Relaxed structures from a DFT study of the aqueous cleavage of the Si-Sn bond of Si(OH)3-SnH3 (a cluster model of SiGeSn) by water; 3 further explicit waters

They can include metastable forms and fragments. Learned potentials proposed many of the starting structures.

The reactants' complex (14 H, 7 O, 1 Si and 1 Sn atoms, singlet), relaxed in B3LYP-D4 in a continuum of water:
23
pbc="F F F"
O -0.976 0.753 -0.641
Si 0.36 1.025 0.3
O 1.297 2.125 -0.46
O -0.043 1.731 1.729
Sn 1.546 -1.229 0.72
O -0.334 0.053 -3.255
O 2.048 1.376 -2.931
O -2.732 -0.812 0.671
O -1.45 -0.231 3.083
H -1.663 0.147 -0.246
H 1.635 1.886 -1.367
H -0.549 1.149 2.345
H 3.196 -1.039 1.172
H 1.523 -2.251 -0.664
H 0.789 -2.106 1.995
H -0.248 -0.911 -3.299
H -0.649 0.24 -2.34
H 2.785 0.747 -2.908
H -1.948 -0.085 3.902
H -2.379 -0.707 1.585
H -2.641 -1.757 0.473
H -0.816 -0.938 3.289
H 1.25 0.832 -3.151

The products' complex (14 H, 7 O, 1 Si and 1 Sn atoms, singlet), relaxed in B3LYP-D4 in a continuum of water:
23
pbc="F F F"
O -0.751 1.296 0.455
Si -0.126 0.293 1.576
O 0.312 -1.132 0.85
O -1.237 0.087 2.76
Sn -3.341 -0.806 -0.923
O 3.351 1.216 0.778
O 0.238 1.09 -2.037
O 2.274 -0.53 -1.072
O 1.19 0.845 2.347
H -0.409 1.245 -0.479
H -0.364 -1.573 0.309
H -2.152 -0.083 2.489
H -1.871 -1.678 -1.069
H -3.608 -0.437 0.728
H -4.623 -1.781 -1.507
H -3.243 0.633 -1.84
H 2.744 -1.241 -1.534
H -0.384 0.575 -2.575
H 0.997 0.484 -1.873
H 1.679 -0.969 -0.425
H 3.135 0.583 0.054
H 4.171 0.882 1.172
H 2.018 1.001 1.816

An intermediate (14 H, 7 O, 1 Si and 1 Sn atoms, singlet), relaxed in B3LYP-D4 in a continuum of water:
23
pbc="F F F"
O 0.285 -2.145 -0.86
Si 0.288 -0.48 -0.721
O 0.789 0.189 0.744
O -0.444 0.517 -1.844
Sn 2.785 -0.22 -1.879
O -1.627 -2.135 2.175
O -1.405 -0.669 0.001
O -2.737 1.501 0.55
O -0.52 2.375 1.84
H 1.102 -2.533 -1.205
H 1.737 0.378 0.807
H 0.149 0.923 -2.492
H 3.5 -1.669 -2.542
H 2.906 0.868 -3.239
H 4.083 0.361 -0.866
H -0.916 -1.926 2.803
H -1.524 -3.083 1.993
H -1.478 -1.242 0.824
H -1.944 0.174 0.166
H -2.004 1.981 1.015
H -2.936 2.031 -0.237
H 0.005 1.626 1.47
H -0.095 3.175 1.496

An intermediate (14 H, 7 O, 1 Si and 1 Sn atoms, singlet), relaxed in B3LYP-D4 in a continuum of water:
23
pbc="F F F"
O -0.804 1.594 -1.709
Si -1.765 0.715 -0.721
O -1.286 0.93 0.842
O -3.324 1.16 -0.916
Sn 2.418 2.355 0.445
O 0.788 -1.792 -1.514
O -0.505 -1.228 2.29
O 1.603 -1.472 0.941
O -1.788 -0.872 -1.094
H 0.157 1.637 -1.481
H -0.482 1.491 1.003
H -3.591 2.046 -0.627
H 2.77 0.689 1.107
H 1.689 1.595 -1.038
H 0.796 2.335 1.267
H 0.936 -2.679 -1.882
H 0.726 -1.41 1.518
H -0.928 -0.467 1.819
H -1.109 -1.98 2.175
H 2.057 -0.568 0.99
H 1.324 -1.609 -0.025
H 1.235 -1.179 -2.123
H -0.916 -1.294 -1.267

An intermediate (14 H, 7 O, 1 Si and 1 Sn atoms, singlet), relaxed in B3LYP-D4 in a continuum of water:
23
pbc="F F F"
O -1.046 -0.855 0.876
Si -0.18 -0.16 -0.304
O 0.173 1.407 -0.166
O 1.13 -1.094 -0.577
Sn 1.106 -0.857 3.684
O 2.177 2.154 1.38
O -1.416 1.564 -3.353
O -2.798 -2.052 -2.133
O -1.232 -0.191 -1.616
H -0.578 -0.992 1.741
H 0.947 1.694 0.405
H 1.823 -0.771 -1.173
H 0.899 -0.419 5.411
H 2.294 0.487 3.435
H 2.426 -2.014 4.054
H 2.23 1.527 2.138
H 3.041 2.086 0.942
H -1.421 2.455 -2.964
H -0.651 1.551 -3.954
H -2.325 -2.893 -2.254
H -3.417 -2.21 -1.4
H -1.288 0.577 -2.352
H -1.893 -0.993 -1.821

An intermediate (14 H, 7 O, 1 Si and 1 Sn atoms, singlet), relaxed in B3LYP-D4 in a continuum of water:
23
pbc="F F F"
O -0.196 -0.972 0.86
Si 0.134 0.084 -0.599
O -1.408 -0.228 -1.098
O 0.491 1.445 0.254
Sn 1.424 0.211 4.036
O -2.141 -0.379 2.43
O 0.388 -0.002 -4.471
O 0.394 1.159 -2.165
O 1.357 -0.947 -1.015
H 0.536 -1.037 1.543
H -1.742 0.293 -1.842
H 0.589 1.373 1.231
H 0.869 1.456 2.838
H 1.517 -1.028 2.694
H -0.31 -0.242 4.349
H -1.567 -0.29 3.227
H -0.451 0.126 -4.943
H 0.475 -0.965 -4.372
H -1.036 -0.766 1.406
H 1.113 1.812 -2.136
H 0.397 0.715 -3.083
H -2.738 -1.118 2.629
H 1.905 -0.701 -1.773
